Relaxed structures: F-43m CdSe(110) on P-4m2 CdZnTe2(100) [zincblende (110)]

3 cells of CdSe(110) on 3 of CdZnTe2(100), with [1-1-2] along [011]; the film is strained by +4.4% and +2.5% in the plane and −2.9% along its normal. The learned potential PET-MAD placed the film on the substrate, for up to three pairs of terminations. DFT then relaxed up to 6 Å on each side of the interface, with the rest of the substrate held and the rest of the film rigid, and the same atoms of each slab alone.

The interface (48 Cd, 33 Se, 30 Te and 15 Zn atoms), relaxed in r2SCAN+rVV10:
126
Lattice="4.4305 6.3806 0 -8.861 6.3806 0 0 0 57.6" pbc="T T F"
Te -0.002 1.645 6.932
Te -4.432 8.025 6.932
Te -0.002 8.025 6.932
Zn -2.219 2.778 7.721
Zn -6.649 9.159 7.721
Zn -2.218 9.159 7.721
Cd 0.002 0.088 9.276
Cd -4.429 6.468 9.276
Cd 0.001 6.468 9.276
Te -2.216 4.718 9.446
Te 2.215 4.718 9.446
Te -2.216 11.098 9.446
Te 0 1.727 11.601
Zn -2.215 3.19 11.601
Zn 2.215 3.19 11.601
Te -4.431 8.108 11.601
Te 0 8.108 11.601
Zn -2.215 9.571 11.601
Cd 0 0 13.816
Te -2.215 4.653 13.816
Te 2.215 4.653 13.816
Cd -4.43 6.381 13.816
Cd 0 6.381 13.816
Te -2.215 11.034 13.816
Te 0 1.727 16.031
Zn -2.215 3.19 16.031
Zn 2.215 3.19 16.031
Te -4.431 8.108 16.031
Te 0 8.108 16.031
Zn -2.215 9.571 16.031
Cd 0 0 18.247
Te -2.215 4.653 18.247
Te 2.215 4.653 18.247
Cd -4.43 6.381 18.247
Cd 0 6.381 18.247
Te -2.215 11.034 18.247
Te 0 1.727 20.462
Zn -2.215 3.19 20.462
Zn 2.215 3.19 20.462
Te -4.431 8.108 20.462
Te 0 8.108 20.462
Zn -2.215 9.571 20.462
Te 2.221 4.704 22.649
Te -2.163 11.062 22.629
Te -2.257 4.618 22.685
Cd -8.819 6.4 22.716
Cd -4.402 6.423 22.675
Cd -0.05 6.382 22.703
Te -4.338 8.293 24.796
Zn -2.045 9.594 24.836
Te -0.026 1.821 24.884
Zn -2.341 3.131 24.876
Zn 2.208 3.256 24.857
Te -0.049 7.895 25.075
Cd -4.111 6.157 26.439
Te -6.596 5.03 26.715
Te 2.373 4.652 27.092
Cd -0.179 5.866 27.14
Cd -0.02 0.24 27.171
Te -2.404 4.223 27.23
Se -2.227 9.06 29.527
Cd 1.701 3.541 29.649
Cd -6.16 5.27 29.619
Se -7.957 7.358 29.566
Se -0.16 5.474 29.913
Cd -0.07 8.042 30.355
Se -4.389 6.084 31.51
Cd -2.059 4.793 31.605
Cd 3.862 6.692 31.681
Cd -3.596 8.671 31.707
Se -5.606 10.453 31.721
Se -2.52 2.157 31.882
Cd 1.623 3.531 33.773
Se -0.5 5.189 33.784
Cd -5.738 5.595 33.769
Se -7.858 7.274 33.769
Cd 0.174 7.773 33.827
Se -1.992 9.352 33.755
Se -2.702 1.956 35.863
Cd -2.032 4.578 35.863
Se -4.179 6.209 35.863
Cd 3.875 6.705 35.863
Cd -3.509 8.831 35.863
Se -5.656 10.463 35.863
Cd 1.66 3.514 37.961
Se -0.487 5.146 37.961
Cd -5.724 5.641 37.961
Se -7.871 7.273 37.961
Cd 0.183 7.768 37.961
Se -1.964 9.4 37.961
Se -2.702 1.956 40.058
Cd -2.032 4.578 40.059
Se -4.179 6.209 40.058
Cd 3.875 6.705 40.059
Cd -3.509 8.831 40.059
Se -5.656 10.463 40.058
Cd 1.66 3.514 42.156
Se -0.487 5.146 42.156
Cd -5.724 5.641 42.156
Se -7.871 7.273 42.156
Cd 0.183 7.768 42.156
Se -1.964 9.4 42.156
Se -2.702 1.956 44.254
Cd -2.032 4.578 44.254
Se -4.179 6.209 44.254
Cd 3.875 6.705 44.254
Cd -3.509 8.831 44.254
Se -5.656 10.463 44.254
Cd 1.628 3.496 46.302
Cd -5.756 5.623 46.302
Cd 0.152 7.75 46.302
Se -0.519 5.128 46.376
Se -7.904 7.255 46.376
Se -1.996 9.382 46.376
Se -4.209 6.195 48.423
Se 1.698 8.322 48.423
Se -5.686 10.448 48.423
Cd -2.071 4.561 48.535
Cd 3.836 6.688 48.535
Cd -3.548 8.815 48.535
Cd 1.202 3.339 49.988
Cd -6.182 5.466 49.988
Cd -0.274 7.593 49.988
Se -0.621 5.09 50.663
Se -8.005 7.217 50.663
Se -2.098 9.344 50.663

The strained slab of F-43m CdSe(110) alone (33 Cd and 33 Se atoms), relaxed in r2SCAN+rVV10:
66
Lattice="4.4305 6.3806 0 -8.861 6.3806 0 0 0 34.56" pbc="T T F"
Se -0.609 5.091 6.677
Se -7.993 7.219 6.679
Se -2.086 9.343 6.68
Cd 1.213 3.342 7.351
Cd -6.173 5.467 7.353
Cd -0.265 7.594 7.351
Cd -2.064 4.568 8.803
Cd 3.843 6.693 8.806
Cd -3.541 8.822 8.806
Se -4.202 6.201 8.918
Se 1.708 8.328 8.917
Se -5.678 10.454 8.919
Cd 1.631 3.502 11.037
Se -0.516 5.133 10.961
Cd -5.752 5.627 11.037
Se -7.899 7.261 10.96
Cd 0.157 7.754 11.036
Se -1.992 9.387 10.962
Se -2.697 1.959 13.083
Cd -2.027 4.581 13.083
Se -4.173 6.213 13.083
Cd 3.88 6.708 13.083
Cd -3.504 8.835 13.083
Se -5.65 10.466 13.083
Cd 1.665 3.517 15.181
Se -0.481 5.149 15.181
Cd -5.719 5.644 15.181
Se -7.865 7.276 15.181
Cd 0.188 7.771 15.181
Se -1.958 9.403 15.181
Se -2.697 1.959 17.278
Cd -2.027 4.581 17.279
Se -4.173 6.213 17.278
Cd 3.88 6.708 17.279
Cd -3.504 8.835 17.279
Se -5.65 10.466 17.278
Cd 1.665 3.517 19.376
Se -0.481 5.149 19.376
Cd -5.719 5.644 19.376
Se -7.865 7.276 19.376
Cd 0.188 7.771 19.376
Se -1.958 9.403 19.376
Se -2.697 1.959 21.474
Cd -2.027 4.581 21.474
Se -4.173 6.213 21.474
Cd 3.88 6.708 21.474
Cd -3.504 8.835 21.474
Se -5.65 10.466 21.474
Cd 1.634 3.499 23.522
Cd -5.75 5.626 23.522
Cd 0.157 7.753 23.522
Se -0.514 5.131 23.596
Se -7.898 7.258 23.596
Se -1.991 9.385 23.596
Se -4.204 6.198 25.643
Se 1.704 8.325 25.643
Se -5.681 10.452 25.643
Cd -2.066 4.564 25.755
Cd 3.842 6.691 25.755
Cd -3.542 8.818 25.755
Cd 1.208 3.342 27.208
Cd -6.176 5.469 27.208
Cd -0.269 7.596 27.208
Se -0.615 5.093 27.883
Se -7.999 7.22 27.883
Se -2.092 9.347 27.883

The interface (48 Cd, 33 Se, 30 Te and 15 Zn atoms), relaxed in r2SCAN+rVV10:
126
Lattice="4.4305 6.3806 0 -8.861 6.3806 0 0 0 57.6" pbc="T T F"
Te -2.219 4.465 7.026
Te 2.211 4.465 7.026
Te -2.219 10.846 7.026
Cd -4.434 5.92 7.746
Cd -0.004 5.92 7.746
Cd -4.434 12.3 7.746
Zn -2.218 3.23 9.332
Zn 2.213 3.23 9.332
Zn -2.218 9.61 9.332
Te -0.003 1.747 9.392
Te -4.434 8.128 9.392
Te -0.003 8.128 9.392
Cd 0 0 11.595
Te -2.215 4.653 11.595
Te 2.215 4.653 11.595
Cd -4.43 6.381 11.595
Cd 0 6.381 11.595
Te -2.215 11.034 11.595
Te 0 1.727 13.811
Zn -2.215 3.19 13.811
Zn 2.215 3.19 13.811
Te -4.431 8.108 13.811
Te 0 8.108 13.811
Zn -2.215 9.571 13.811
Cd 0 0 16.026
Te -2.215 4.653 16.026
Te 2.215 4.653 16.026
Cd -4.43 6.381 16.026
Cd 0 6.381 16.026
Te -2.215 11.034 16.026
Te 0 1.727 18.241
Zn -2.215 3.19 18.241
Zn 2.215 3.19 18.241
Te -4.431 8.108 18.241
Te 0 8.108 18.241
Zn -2.215 9.571 18.241
Cd 0 0 20.456
Te -2.215 4.653 20.456
Te 2.215 4.653 20.456
Cd -4.43 6.381 20.456
Cd 0 6.381 20.456
Te -2.215 11.034 20.456
Zn -2.199 3.163 22.591
Te -0.026 1.675 22.695
Zn 2.185 3.184 22.714
Te -4.424 8.135 22.663
Te 0.028 8.107 22.672
Zn -2.193 9.586 22.694
Te -2.117 4.866 24.622
Cd 0.242 6.339 24.881
Cd 4.25 6.311 24.905
Cd -4.438 6.435 24.891
Te -2.26 11.152 24.859
Te 2.194 4.383 25.101
Zn -1.993 2.956 26.276
Te 0.107 8.395 26.783
Zn -2.135 9.767 27.088
Te -4.245 8.062 27.168
Te -0.281 1.384 27.28
Zn -6.806 8.951 27.264
Se -5.896 4.265 29.355
Se -0.108 6.029 29.495
Cd -4.948 6.767 29.59
Cd 0.435 8.623 29.631
Se -6.763 8.82 29.819
Cd 2.082 5.029 30.228
Cd 0.126 1.76 31.44
Se -2.22 3.042 31.465
Cd -2.883 10.012 31.526
Cd -1.443 5.625 31.678
Se -3.465 7.383 31.676
Se -4.799 11.889 31.769
Se -5.737 4.221 33.638
Cd 2.343 4.73 33.721
Se 0.18 6.316 33.692
Cd -5.118 6.86 33.706
Se -7.223 8.535 33.672
Cd 0.826 8.941 33.698
Cd 0.117 1.542 35.772
Se -2.029 3.174 35.771
Cd -1.36 5.796 35.772
Se -3.506 7.428 35.771
Cd -2.836 10.05 35.772
Se -4.983 11.681 35.771
Cd -3.575 2.606 37.869
Se -5.721 4.237 37.869
Cd 2.332 4.732 37.869
Se 0.186 6.364 37.869
Cd -5.052 6.859 37.869
Se -7.198 8.491 37.869
Cd 0.117 1.542 39.967
Se -2.029 3.174 39.967
Cd -1.36 5.796 39.967
Se -3.506 7.428 39.967
Cd -2.836 10.05 39.967
Se -4.983 11.681 39.967
Cd -3.575 2.606 42.065
Se -5.721 4.237 42.065
Cd 2.332 4.732 42.065
Se 0.186 6.364 42.065
Cd -5.052 6.859 42.065
Se -7.198 8.491 42.065
Cd 0.117 1.542 44.162
Se -2.029 3.174 44.162
Cd -1.36 5.796 44.162
Se -3.506 7.428 44.162
Cd -2.836 10.05 44.162
Se -4.983 11.681 44.162
Cd 2.301 4.715 46.211
Cd -5.083 6.842 46.211
Cd 0.824 8.968 46.211
Se -5.754 4.22 46.284
Se 0.153 6.347 46.284
Se -7.231 8.473 46.284
Se -2.06 3.159 48.332
Se -3.537 7.413 48.332
Se -5.013 11.667 48.332
Cd 0.078 1.526 48.443
Cd -1.398 5.78 48.443
Cd -2.875 10.033 48.443
Cd 1.875 4.558 49.897
Cd -5.509 6.684 49.897
Cd 0.399 8.811 49.897
Se 0.052 6.309 50.571
Se -7.332 8.435 50.571
Se -1.425 10.562 50.571
